Relaxed crystal structures

Re2Co21B6 (Fm-3m), relaxed in r2SCAN:
{"group": "Fm-3m", "cell": {"a": 10.379}, "sites": [["Re", "8c", 0.25, 0.25, 0.25], ["Co", "4a", 0, 0, 0], ["Co", "32f", 0.3815, 0.3815, 0.3815], ["Co", "48h", 0, 0.1711, 0.1711], ["B", "24e", 0.2755, 0, 0]]}

V2Co21B6 (Fm-3m), relaxed in r2SCAN:
{"group": "Fm-3m", "cell": {"a": 10.367}, "sites": [["V", "8c", 0.25, 0.25, 0.25], ["Co", "4a", 0, 0, 0], ["Co", "32f", 0.3803, 0.3803, 0.3803], ["Co", "48h", 0, 0.1712, 0.1712], ["B", "24e", 0.2753, 0, 0]]}
